Relaxed structures from a DFT study of these cases:
- tetrakis(dimethylamido)titanium adsorbed on a full inhibitor layer of acetic acid (bound by AcOH + OH* → C2H3O2* + H2O; 4.1 per nm²) on amorphous TiO2 with 4.1 OH per nm²
- the reaction [C2H3O2]* + Ti(NMe2)4 → NMe2* + [C2H3O2]Ti(NMe2)3* (Ti(NMe2)4 = tetrakis(dimethylamido)titanium) at a full inhibitor layer of acetic acid (bound by AcOH + OH* → C2H3O2* + H2O; 4.1 per nm²) on amorphous TiO2 with 4.1 OH per nm²
- tetrakis(dimethylamido)titanium adsorbed on a full inhibitor layer of acetic acid (bound by AcOH + OH* → C2H3O2* + H2O; 4.1 per nm²), less one molecule per cell, on amorphous TiO2 with 4.1 OH per nm²
- the reaction O-H* + Ti(NMe2)4 → O-Ti(NMe2)3* + HNMe2 (Ti(NMe2)4 = tetrakis(dimethylamido)titanium) at a full inhibitor layer of acetic acid (bound by AcOH + OH* → C2H3O2* + H2O; 4.1 per nm²), less one molecule per cell, on amorphous TiO2 with 4.1 OH per nm²

They can include metastable forms and reference structures, such as a clean host or a free molecule. Learned potentials proposed many of the starting structures, and made any amorphous part.

A slab (C20H42N4O81Ti37), relaxed in r2SCAN+rVV10 with the first 47 atoms held:
184
Lattice="13 0 0 -6.5 11.2583 0 0 0 30" pbc="T T F"
O 7.145 3.862 6
O -3.152 5.491 6.403
O 4.19 3.112 6.476
O 3.922 0.177 6.751
Ti 8.773 4.061 6.781
O -2.293 8.465 6.923
O 9.6 2.466 7.042
Ti 5.65 3.967 7.069
Ti -2.344 6.75 7.475
Ti 3.905 1.723 7.724
O 5.365 5.664 7.66
Ti -2.189 10.043 7.885
O -0.652 6.258 7.987
Ti 9.406 1.253 8.396
O 8.118 4.448 8.43
O 4.618 8.38 8.356
O 4.009 11.092 8.418
O 5.609 2.754 8.466
O 7.615 0.843 8.588
O 2.293 1.978 8.579
O -0.467 9.516 8.633
O -3.709 9.711 8.83
Ti 5.281 6.845 9.042
O 4.681 0.531 9.054
O -3.212 6.684 9.059
O 7.301 7.459 9.077
O 1.489 4.777 9.332
O 6.505 10.214 9.357
Ti 4.756 9.804 9.48
Ti 6.247 1.338 9.596
Ti 8.244 5.801 9.605
Ti 0.101 5.889 9.558
Ti -5.105 9.102 9.731
O 9.809 2.031 9.945
O 3.756 6.204 9.909
Ti 1.299 1.832 10.098
Ti 0.307 9.35 10.187
O 2.165 9.78 10.227
O -0.526 1.768 10.281
O 6.402 5.481 10.282
O 0.693 7.411 10.531
Ti 2.87 4.807 10.566
O -1.097 5.112 10.661
O 4.293 3.589 10.766
O 5.373 8.192 10.752
O -0.17 11.157 10.923
O 1.778 0.325 10.963
O 8.954 4.964 11.121
Ti 10.96 1.414 11.19
O 6.764 2.588 11.183
O 4.356 10.734 11.24
O 1.826 3.09 11.311
O -1.356 8.934 11.306
O -4.37 8.709 11.399
Ti 5.786 4.277 11.455
Ti -2.415 4.822 11.855
Ti 2.65 10.19 11.928
O 1.952 5.507 12.097
O 8.827 0.772 12.222
O 3.157 8.149 12.247
O 10.852 2.927 12.257
O 4.679 5.753 12.293
Ti 1.574 7.331 12.276
Ti -2.836 8.525 12.287
O 0.93 9.323 12.336
Ti 5.156 7.684 12.42
O -2.464 6.692 12.493
Ti 2.323 0.201 12.73
Ti -0.678 10.361 12.688
Ti 7.479 1.839 12.777
O -2.584 10.525 12.793
O 6.849 7.225 12.965
Ti 1.816 3.514 13.167
O 6.095 4.063 13.41
O 6.296 0.701 13.474
O 5.534 9.302 13.501
O 11.418 0.93 13.621
O 2.303 1.789 13.58
O 0.16 3.708 13.692
O -5.184 10.402 13.696
O -2.292 4.674 13.789
O -3.705 8.162 14.04
Ti 7.451 8.582 14.007
O 3.016 10 14.003
Ti -1.446 2.831 14.126
Ti 4.612 5.175 14.068
O 1.276 7.381 14.132
O -0.869 9.067 14.134
O 8.17 2.716 14.281
O 3.106 4.297 14.287
Ti -3.01 6.312 14.329
O 4.253 7.081 14.379
Ti 4.765 10.636 14.547
O 8.373 5.612 14.823
Ti 2.9 8.388 14.945
Ti 7.189 4.287 15.129
Ti -0.249 7.855 15.284
H 4.047 1.014 15.541
O -0.025 2.035 15.545
O -1.676 6.787 15.457
O 10.53 2.852 15.606
O 5.71 5.458 15.628
O 5.799 2.766 15.712
O 6.869 8.087 15.68
O 6.176 11.087 15.818
O 4.316 8.978 15.947
H -1.389 10.89 15.944
C 0.306 0.934 16.012
C 6.031 1.572 16.023
O 10.046 0.283 16.139
Ti 8.884 2.254 16.087
Ti 5.336 7.331 16.132
O 1.413 9.155 16.106
C 4.856 0.662 16.179
O 7.201 1.099 16.24
O 2.924 6.889 16.458
O 0.748 6.457 16.599
H -4.418 11.213 16.647
O 8.069 3.698 16.669
H 2.109 1.741 16.822
C 1.94 6.168 16.844
C 1.504 0.842 16.904
O -0.515 8.872 17.041
H -3.499 8.732 17.095
H 4.521 0.706 17.219
H 3.101 4.415 17.171
C 0.675 9.263 17.159
C 10.146 0.482 17.399
H 9.932 5.141 17.434
C 2.268 4.942 17.638
H 1.396 4.297 17.717
H 8.656 7.347 17.816
H 1.172 0.719 17.938
O 9.468 1.441 17.879
H -1.754 6.209 17.94
H 4.717 9.956 17.91
O 5.473 7.204 17.964
C -4.049 8.384 17.987
H -4.972 8.981 18.05
H -1.598 4.457 18.152
C -2.306 5.3 18.21
H 1.322 10.873 18.333
C 4.511 10.944 18.308
H 11.953 0.225 18.425
C 1.202 9.79 18.43
H 2.583 5.257 18.637
H 2.178 9.34 18.632
H -2.204 10.237 18.598
H 8.523 4.058 19.23
C 4.928 7.219 19.18
N -3.255 8.504 19.186
H 0.499 9.565 19.23
H 0.081 5.935 19.338
H 4.04 10.89 19.288
O 3.873 7.768 19.414
C -2.823 9.86 19.425
N -2.903 5.425 19.523
H -3.682 10.542 19.54
H 1.255 7.184 19.789
C 9.339 4.271 19.934
H 5.884 5.461 19.895
H 9.967 3.369 19.971
C 5.77 6.505 20.195
C 0.429 6.558 20.163
H 6.776 6.932 20.212
Ti -2.538 7.114 20.29
H -2.23 9.926 20.342
N -0.652 7.353 20.7
H 8.911 4.438 20.924
H 0.867 5.894 20.929
H 5.31 6.568 21.178
H 0.586 8.89 21.478
H -4.844 8.784 21.555
C -0.202 8.185 21.792
N -3.475 7.26 21.948
H -1.029 8.767 22.207
C -4.502 8.169 22.389
H 0.227 7.585 22.612
H -2.196 5.751 22.654
H 7.631 7.63 22.8
C -2.993 6.409 23.016
H -4.14 8.839 23.186
H 9.207 5.771 23.419
H -2.586 6.995 23.854

A slab (C20H42N4O81Ti37), relaxed in r2SCAN+rVV10 with the first 47 atoms held:
184
Lattice="13 0 0 -6.5 11.2583 0 0 0 30" pbc="T T F"
O 7.145 3.862 6
O -3.152 5.491 6.403
O 4.19 3.112 6.476
O 3.922 0.177 6.751
Ti 8.773 4.061 6.781
O -2.293 8.465 6.923
O 9.6 2.466 7.042
Ti 5.65 3.967 7.069
Ti -2.344 6.75 7.476
Ti 3.905 1.723 7.724
O 5.365 5.664 7.66
Ti -2.189 10.043 7.885
O -0.652 6.258 7.987
Ti 9.406 1.253 8.396
O 8.118 4.448 8.43
O 4.618 8.38 8.356
O 4.009 11.092 8.418
O 5.609 2.754 8.466
O 7.615 0.843 8.588
O 2.293 1.978 8.579
O -0.467 9.516 8.633
O -3.709 9.711 8.83
Ti 5.281 6.845 9.042
O 4.681 0.531 9.054
O -3.212 6.684 9.059
O 7.301 7.459 9.077
O 1.489 4.777 9.332
O 6.505 10.214 9.357
Ti 4.756 9.804 9.48
Ti 6.247 1.338 9.596
Ti 8.244 5.801 9.605
Ti 0.101 5.889 9.558
Ti -5.105 9.102 9.731
O 9.809 2.031 9.945
O 3.756 6.204 9.909
Ti 1.299 1.832 10.098
Ti 0.307 9.35 10.187
O 2.165 9.78 10.227
O -0.526 1.768 10.281
O 6.402 5.481 10.282
O 0.693 7.411 10.531
Ti 2.87 4.807 10.566
O -1.097 5.112 10.661
O 4.293 3.589 10.766
O 5.373 8.192 10.752
O -0.17 11.157 10.923
O 1.778 0.325 10.963
O 8.954 4.971 11.124
Ti 10.961 1.426 11.195
O 6.765 2.583 11.181
O 4.349 10.744 11.24
O 1.824 3.091 11.312
O -1.355 8.936 11.304
Ti 5.792 4.269 11.448
O -4.363 8.715 11.397
Ti -2.413 4.834 11.861
Ti 2.639 10.231 11.932
O 1.96 5.508 12.094
O 8.819 0.805 12.213
O 10.858 2.943 12.26
O 4.701 5.737 12.291
Ti 1.569 7.328 12.267
Ti -2.831 8.533 12.292
O 0.932 9.33 12.334
Ti 5.175 7.671 12.421
O 3.159 8.159 12.36
O -2.461 6.701 12.5
Ti 2.324 0.203 12.729
Ti -0.675 10.367 12.685
Ti 7.47 1.866 12.8
O -2.581 10.535 12.789
O 6.865 7.228 12.965
Ti 1.825 3.511 13.168
O 6.116 4.026 13.409
O 6.306 0.705 13.482
O 5.536 9.3 13.492
O 11.437 0.947 13.61
O 2.307 1.79 13.582
O 0.175 3.715 13.71
O -5.183 10.405 13.696
O -2.277 4.688 13.797
O -3.709 8.169 14.045
Ti 7.451 8.589 14.016
O 3.016 10.068 13.976
Ti -1.432 2.841 14.129
Ti 4.641 5.143 14.064
O 1.241 7.359 14.096
O -0.884 9.066 14.118
O 8.188 2.714 14.312
O 3.122 4.288 14.28
Ti -3.012 6.321 14.339
O 4.295 7.052 14.354
Ti 4.771 10.647 14.531
O 8.376 5.61 14.824
Ti 2.924 8.379 14.805
Ti 7.209 4.277 15.155
Ti -0.257 7.861 15.28
O -1.704 6.818 15.486
O 0.001 2.025 15.559
O 10.555 2.862 15.616
O 5.719 5.438 15.631
H 4.056 1.023 15.694
O 5.823 2.745 15.749
O 6.86 8.097 15.688
O 6.179 11.077 15.804
O 4.287 8.974 15.88
H -1.344 10.886 15.895
C 0.32 0.915 16.013
O 1.433 9.147 15.998
O 10.073 0.288 16.144
C 6.068 1.556 16.071
Ti 8.916 2.262 16.12
Ti 5.316 7.333 16.105
C 4.908 0.628 16.241
O 7.245 1.097 16.283
O 2.917 6.866 16.365
O 0.742 6.452 16.527
H -4.364 11.218 16.52
O 8.094 3.707 16.693
C 1.937 6.136 16.733
C 1.522 0.781 16.893
H 2.091 1.707 16.92
O -0.436 8.889 17.044
H 3.193 4.454 17.148
C 0.776 9.23 17.102
H 4.657 0.562 17.303
H 1.43 4.151 17.293
H -4.285 8.537 17.263
C 10.197 0.482 17.401
C 2.235 4.864 17.464
H -2.012 5.354 17.498
H -2.717 7.89 17.792
H 1.209 0.5 17.901
O 9.532 1.444 17.897
O 5.369 7.188 17.927
H 4.81 9.966 17.871
C -3.551 8.529 18.082
H -3.158 9.556 18.182
H 9.408 5.216 18.283
H 1.557 10.738 18.327
C 4.57 10.935 18.296
C -2.517 5.043 18.423
C 1.407 9.656 18.364
H 11.994 0.239 18.451
H 10.621 3.956 18.535
H 2.282 5.091 18.533
H 2.374 9.159 18.475
H 5.443 4.714 18.695
H -0.055 6.087 18.91
H 6.955 8.881 18.892
C 4.714 6.692 18.988
H 0.756 9.414 19.201
N -4.145 8.068 19.317
H 4.088 10.839 19.267
C 5.343 5.439 19.506
O 3.743 7.243 19.452
N -2.024 5.772 19.574
C 7.707 8.856 19.694
C -0.601 5.664 19.764
H 6.362 5.667 19.841
H -0.289 4.612 19.862
H -5.01 9.9 19.916
H 8.892 3.732 20.328
H 4.757 5.028 20.325
Ti -3.397 6.718 20.46
H 7.224 8.449 20.588
H -0.299 6.197 20.666
H 7.242 3.724 20.968
H -2.536 9.585 20.952
C 8.27 4.076 21.156
N 8.331 5.513 21.294
N -2.565 7.707 21.867
C -2.241 9.112 21.89
H -1.161 9.274 22.031
H 8.614 3.569 22.073
H 6.438 5.792 22.218
C 7.509 5.983 22.388
H 7.636 7.058 22.537
H -2.751 9.633 22.716
H -2.45 5.977 23.05
C -2.178 7.035 23.089
H 7.777 5.486 23.334
H -1.092 7.097 23.257
H -2.668 7.478 23.969

A slab (C20H42N4O81Ti37), relaxed in r2SCAN+rVV10 with the first 47 atoms held:
184
Lattice="13 0 0 -6.5 11.2583 0 0 0 30" pbc="T T F"
O 7.145 3.862 6
O -3.152 5.491 6.403
O 4.19 3.112 6.476
O 3.922 0.177 6.751
Ti 8.773 4.061 6.781
O -2.293 8.465 6.923
O 9.6 2.466 7.042
Ti 5.65 3.967 7.069
Ti -2.344 6.75 7.475
Ti 3.905 1.723 7.724
O 5.365 5.664 7.66
Ti -2.189 10.043 7.885
O -0.652 6.258 7.987
Ti 9.406 1.253 8.396
O 8.118 4.448 8.43
O 4.618 8.38 8.356
O 4.009 11.092 8.418
O 5.609 2.754 8.466
O 7.615 0.843 8.588
O 2.293 1.978 8.579
O -0.467 9.516 8.633
O -3.709 9.711 8.83
Ti 5.281 6.845 9.042
O 4.681 0.531 9.054
O -3.212 6.684 9.059
O 7.301 7.459 9.077
O 1.489 4.777 9.332
O 6.505 10.214 9.357
Ti 4.756 9.804 9.48
Ti 6.247 1.338 9.596
Ti 8.244 5.801 9.605
Ti 0.101 5.889 9.558
Ti -5.105 9.102 9.731
O 9.809 2.031 9.945
O 3.756 6.204 9.909
Ti 1.299 1.832 10.098
Ti 0.307 9.35 10.187
O 2.165 9.78 10.227
O -0.526 1.768 10.281
O 6.402 5.481 10.282
O 0.693 7.411 10.531
Ti 2.87 4.807 10.566
O -1.097 5.112 10.661
O 4.293 3.589 10.766
O 5.373 8.192 10.752
O -0.17 11.157 10.923
O 1.778 0.325 10.963
O 8.952 4.964 11.121
Ti 10.96 1.411 11.19
O 6.763 2.588 11.185
O 4.357 10.732 11.239
O 1.827 3.089 11.312
O -1.358 8.933 11.303
O -4.372 8.703 11.398
Ti 5.785 4.278 11.457
Ti -2.417 4.823 11.852
Ti 2.651 10.18 11.926
O 1.951 5.506 12.099
O 8.825 0.764 12.227
O 3.155 8.142 12.21
O 10.847 2.928 12.253
O 4.675 5.755 12.297
Ti 1.575 7.333 12.281
Ti -2.836 8.525 12.284
O 0.929 9.32 12.335
Ti 5.148 7.684 12.418
O -2.465 6.691 12.491
Ti 2.327 0.207 12.728
Ti -0.679 10.362 12.687
Ti 7.48 1.833 12.776
O -2.583 10.525 12.791
O 6.843 7.221 12.964
Ti 1.813 3.519 13.167
O 6.092 4.069 13.414
O 6.293 0.7 13.475
O 5.533 9.3 13.496
O 11.414 0.93 13.605
O 2.297 1.794 13.584
O 0.156 3.714 13.684
O -5.182 10.399 13.677
O -2.297 4.672 13.786
O -3.705 8.16 14.038
Ti 7.452 8.581 13.993
O 3.015 9.974 14.004
Ti -1.452 2.835 14.119
Ti 4.606 5.184 14.074
O 1.285 7.395 14.145
O -0.868 9.069 14.135
O 8.166 2.71 14.282
O 3.104 4.301 14.292
Ti -3.014 6.311 14.326
O 4.24 7.091 14.39
Ti 4.766 10.639 14.531
O 8.373 5.606 14.826
Ti 2.894 8.399 15.001
Ti 7.187 4.282 15.129
Ti -0.252 7.854 15.284
O -1.672 6.78 15.447
O -0.035 2.048 15.537
H 4.025 1.036 15.571
O 10.524 2.845 15.6
O 5.711 5.462 15.63
O 5.796 2.767 15.716
O 6.877 8.093 15.673
O 6.202 11.093 15.777
H -1.41 10.899 15.926
C 0.299 0.95 16.008
C 6.024 1.572 16.027
O 4.326 8.986 15.966
O 10.06 0.271 16.109
Ti 8.883 2.244 16.089
Ti 5.349 7.337 16.129
C 4.844 0.667 16.186
O 7.193 1.095 16.243
O 1.415 9.166 16.169
O 2.919 6.884 16.489
O 0.739 6.473 16.618
O 8.07 3.688 16.671
H -4.467 11.232 16.769
H 2.071 1.766 16.878
C 1.927 6.17 16.866
C 1.453 0.876 16.959
O -0.554 8.878 17.023
H -3.482 8.746 17.059
H 4.531 0.69 17.233
H 3.079 4.412 17.201
C 0.63 9.27 17.188
C 10.143 0.429 17.377
H 9.974 5.087 17.416
H 1.361 4.291 17.705
C 2.236 4.936 17.654
H 8.692 7.33 17.743
O 9.477 1.392 17.868
C -4.04 8.371 17.934
H 5.44 10.657 17.855
H 1.057 0.802 17.976
H -1.734 6.165 17.955
O 5.488 7.194 17.96
H -4.979 8.945 17.99
H -1.588 4.418 18.207
C -2.297 5.261 18.22
H 3.995 9.822 18.321
C 4.446 10.815 18.27
H 1.353 10.842 18.389
C 1.093 9.786 18.49
H -2.249 10.252 18.603
H 2.525 5.239 18.664
H 1.985 9.234 18.795
N -3.273 8.491 19.15
H 8.491 4.035 19.181
C 4.904 7.078 19.15
H 0.302 9.658 19.226
H 4.486 11.251 19.265
O 3.88 7.662 19.435
C -2.875 9.851 19.414
N -2.947 5.409 19.505
H 0.038 5.882 19.45
H -3.75 10.514 19.519
H 5.733 5.179 19.622
C 9.285 4.257 19.906
H 1.188 7.154 19.896
H 9.914 3.358 19.973
C 5.664 6.172 20.073
H 6.69 6.534 20.179
C 0.361 6.529 20.267
Ti -2.609 7.098 20.281
H -2.302 9.919 20.344
N -0.74 7.325 20.759
H 8.828 4.433 20.882
H 5.178 6.117 21.042
H 0.786 5.889 21.059
H -5.025 8.716 21.343
H 0.451 8.914 21.506
C -0.323 8.199 21.831
N -3.634 7.259 21.884
C 8.267 8.131 22.216
H -1.168 8.771 22.22
H 7.388 7.562 22.558
H -2.358 5.823 22.733
H 0.11 7.633 22.672
C -3.213 6.449 23.008
H -4.472 8.827 23.028
H 8.982 5.782 23.351
H -2.911 7.067 23.867

A slab (C12H18O81Ti36), relaxed in r2SCAN+rVV10 with the first 47 atoms held:
147
Lattice="13 0 0 -6.5 11.2583 0 0 0 27.5" pbc="T T F"
O 7.145 3.862 6
O -3.152 5.491 6.403
O 4.19 3.112 6.476
O 3.922 0.177 6.751
Ti 8.773 4.061 6.781
O -2.293 8.465 6.923
O 9.6 2.466 7.042
Ti 5.65 3.967 7.069
Ti -2.344 6.75 7.476
Ti 3.905 1.723 7.724
O 5.365 5.664 7.66
Ti -2.189 10.043 7.885
O -0.652 6.258 7.987
Ti 9.406 1.253 8.396
O 8.118 4.448 8.43
O 4.618 8.38 8.356
O 4.009 11.092 8.418
O 5.609 2.754 8.466
O 7.615 0.843 8.588
O 2.293 1.978 8.579
O -0.467 9.516 8.633
O -3.709 9.711 8.83
Ti 5.281 6.845 9.042
O 4.681 0.531 9.054
O -3.212 6.684 9.059
O 7.301 7.459 9.077
O 1.489 4.777 9.332
O 6.505 10.214 9.357
Ti 4.756 9.804 9.48
Ti 6.247 1.338 9.596
Ti 8.244 5.801 9.605
Ti 0.101 5.889 9.558
Ti -5.105 9.102 9.731
O 9.809 2.031 9.945
O 3.756 6.204 9.909
Ti 1.299 1.832 10.098
Ti 0.307 9.35 10.187
O 2.165 9.78 10.227
O -0.526 1.768 10.281
O 6.402 5.481 10.282
O 0.693 7.411 10.531
Ti 2.87 4.807 10.566
O -1.097 5.112 10.661
O 4.293 3.589 10.766
O 5.373 8.192 10.752
O -0.17 11.157 10.923
O 1.778 0.325 10.963
O 8.952 4.971 11.125
Ti 10.96 1.423 11.194
O 6.764 2.584 11.184
O 4.35 10.74 11.24
O 1.827 3.091 11.311
O -1.357 8.937 11.3
O -4.36 8.713 11.395
Ti 5.79 4.271 11.45
Ti -2.415 4.835 11.858
Ti 2.642 10.224 11.93
O 1.959 5.509 12.094
O 8.823 0.801 12.212
O 10.853 2.941 12.255
O 4.696 5.743 12.294
Ti 1.565 7.328 12.272
Ti -2.829 8.533 12.292
O 0.931 9.329 12.335
Ti 5.172 7.676 12.422
O 3.157 8.159 12.358
O -2.459 6.701 12.5
Ti 2.322 0.202 12.728
Ti -0.676 10.366 12.683
Ti 7.473 1.859 12.795
O -2.581 10.538 12.786
O 6.862 7.233 12.967
Ti 1.823 3.512 13.166
O 6.106 4.034 13.412
O 6.307 0.701 13.482
O 5.535 9.302 13.498
O 11.437 0.945 13.6
O 2.3 1.789 13.584
O 0.17 3.721 13.694
O -5.182 10.4 13.695
O -2.281 4.686 13.792
O -3.711 8.168 14.044
Ti 7.452 8.587 14.021
O 3.016 10.066 13.98
Ti -1.435 2.842 14.12
Ti 4.634 5.149 14.067
O 1.237 7.358 14.103
O -0.895 9.055 14.109
O 8.182 2.714 14.306
O 3.117 4.291 14.284
Ti -3.013 6.319 14.336
O 4.291 7.059 14.364
Ti 4.77 10.651 14.53
O 8.366 5.613 14.803
Ti 2.917 8.384 14.818
Ti 7.205 4.284 15.149
Ti -0.27 7.858 15.282
O -0.008 2.038 15.54
O -1.71 6.81 15.489
O 10.551 2.86 15.605
O 5.714 5.445 15.635
H 4.059 1.015 15.653
O 5.817 2.752 15.747
O 6.859 8.095 15.699
O 6.186 11.09 15.802
O 4.286 8.976 15.889
H -1.336 10.887 15.873
C 0.319 0.933 16.001
O 1.417 9.156 15.996
O 10.074 0.29 16.134
C 6.063 1.562 16.062
Ti 8.913 2.272 16.116
Ti 5.316 7.337 16.112
C 4.905 0.627 16.214
O 7.24 1.106 16.282
O 2.907 6.877 16.375
O 0.729 6.478 16.559
O 8.097 3.719 16.684
H -4.442 11.173 16.685
H 2.156 1.705 16.766
C 1.923 6.161 16.76
C 1.517 0.836 16.895
O -0.463 8.914 17.028
C 0.745 9.265 17.089
H 4.638 0.561 17.272
H 1.451 4.158 17.28
H 3.207 4.518 17.255
C 10.195 0.482 17.391
C 2.217 4.897 17.508
H 1.181 0.79 17.935
O 9.533 1.446 17.886
O 5.364 7.188 17.949
H 4.763 9.945 17.875
C 1.363 9.733 18.344
H 1.51 10.813 18.273
C 4.561 10.928 18.286
H 12.006 0.202 18.406
H 2.329 9.241 18.477
H 2.18 5.119 18.577
H 5.298 4.786 18.927
C 4.637 6.814 19.004
H 0.707 9.514 19.182
H 4.094 10.865 19.267
O 3.671 7.436 19.382
C 5.172 5.578 19.667
H 6.166 5.791 20.067
H 4.511 5.26 20.468

A slab (C12H18O81Ti36), relaxed in r2SCAN+rVV10 with the first 47 atoms held:
147
Lattice="13 0 0 -6.5 11.2583 0 0 0 27.5" pbc="T T F"
O 7.145 3.862 6
O -3.152 5.491 6.403
O 4.19 3.112 6.476
O 3.922 0.177 6.751
Ti 8.773 4.061 6.781
O -2.293 8.465 6.923
O 9.6 2.466 7.042
Ti 5.65 3.967 7.069
Ti -2.344 6.75 7.476
Ti 3.905 1.723 7.724
O 5.365 5.664 7.66
Ti -2.189 10.043 7.885
O -0.652 6.258 7.987
Ti 9.406 1.253 8.396
O 8.118 4.448 8.43
O 4.618 8.38 8.356
O 4.009 11.092 8.418
O 5.609 2.754 8.466
O 7.615 0.843 8.588
O 2.293 1.978 8.579
O -0.467 9.516 8.633
O -3.709 9.711 8.83
Ti 5.281 6.845 9.042
O 4.681 0.531 9.054
O -3.212 6.684 9.059
O 7.301 7.459 9.077
O 1.489 4.777 9.332
O 6.505 10.214 9.357
Ti 4.756 9.804 9.48
Ti 6.247 1.338 9.596
Ti 8.244 5.801 9.605
Ti 0.101 5.889 9.558
Ti -5.105 9.102 9.731
O 9.809 2.031 9.945
O 3.756 6.204 9.909
Ti 1.299 1.832 10.098
Ti 0.307 9.35 10.187
O 2.165 9.78 10.227
O -0.526 1.768 10.281
O 6.402 5.481 10.282
O 0.693 7.411 10.531
Ti 2.87 4.807 10.566
O -1.097 5.112 10.661
O 4.293 3.589 10.766
O 5.373 8.192 10.752
O -0.17 11.157 10.923
O 1.778 0.325 10.963
O 8.951 4.966 11.122
Ti 10.96 1.415 11.191
O 6.763 2.587 11.189
O 4.354 10.734 11.239
O 1.827 3.09 11.311
O -1.358 8.935 11.302
O -4.366 8.703 11.394
Ti 5.786 4.276 11.457
Ti -2.417 4.827 11.852
Ti 2.647 10.192 11.926
O 1.956 5.507 12.098
O 8.824 0.775 12.224
O 3.155 8.146 12.244
O 10.849 2.934 12.251
O 4.685 5.755 12.298
Ti 1.572 7.332 12.28
Ti -2.835 8.529 12.287
O 0.928 9.322 12.334
Ti 5.153 7.685 12.42
O -2.464 6.695 12.493
Ti 2.325 0.205 12.728
Ti -0.678 10.362 12.687
Ti 7.478 1.84 12.787
O -2.583 10.529 12.789
O 6.847 7.23 12.973
Ti 1.818 3.515 13.167
O 6.09 4.053 13.418
O 6.3 0.697 13.481
O 5.532 9.302 13.503
O 11.42 0.936 13.596
O 2.296 1.791 13.585
O 0.163 3.719 13.689
O -5.18 10.394 13.68
O -2.29 4.677 13.786
O -3.711 8.162 14.04
Ti 7.449 8.582 14.015
O 3.011 9.997 13.996
Ti -1.444 2.84 14.115
Ti 4.614 5.175 14.073
O 1.267 7.388 14.134
O -0.878 9.066 14.127
O 8.171 2.71 14.296
O 3.108 4.297 14.289
Ti -3.019 6.312 14.326
O 4.253 7.085 14.384
Ti 4.762 10.648 14.527
O 8.361 5.606 14.799
Ti 2.893 8.397 14.954
Ti 7.191 4.281 15.138
Ti -0.269 7.851 15.287
O -0.019 2.042 15.535
O -1.698 6.79 15.465
O 10.542 2.852 15.599
O 5.71 5.457 15.633
H 4.019 1.055 15.716
O 5.806 2.756 15.742
O 6.873 8.092 15.702
H -1.381 10.911 15.829
O 6.202 11.088 15.77
C 0.305 0.941 16.005
O 4.306 8.98 15.951
O 10.074 0.276 16.108
C 6.047 1.566 16.059
Ti 8.902 2.264 16.106
Ti 5.334 7.339 16.124
O 1.414 9.169 16.13
C 4.885 0.638 16.224
O 7.223 1.103 16.272
O 2.9 6.862 16.441
O 0.717 6.484 16.596
O 8.09 3.709 16.676
C 1.905 6.155 16.813
H -4.481 11.201 16.781
H 2.089 1.734 16.873
C 1.454 0.856 16.961
O -0.543 8.901 17.015
C 0.644 9.296 17.154
H 4.664 0.527 17.289
H 3.152 4.483 17.289
C 10.17 0.435 17.375
H 1.387 4.173 17.375
C 2.182 4.892 17.567
O 9.521 1.406 17.871
H 5.458 10.65 17.856
H 1.053 0.804 17.977
O 5.378 7.182 17.968
H 4.006 9.813 18.294
C 4.462 10.805 18.263
H 1.47 10.859 18.301
C 1.129 9.833 18.44
H 2.187 5.128 18.634
H 1.971 9.223 18.777
C 4.612 6.941 19.028
H 5.172 4.89 19.184
H 0.329 9.805 19.173
O 3.652 7.624 19.314
H 4.495 11.228 19.263
C 5.084 5.764 19.832
H 6.086 5.97 20.212
H 4.406 5.568 20.657
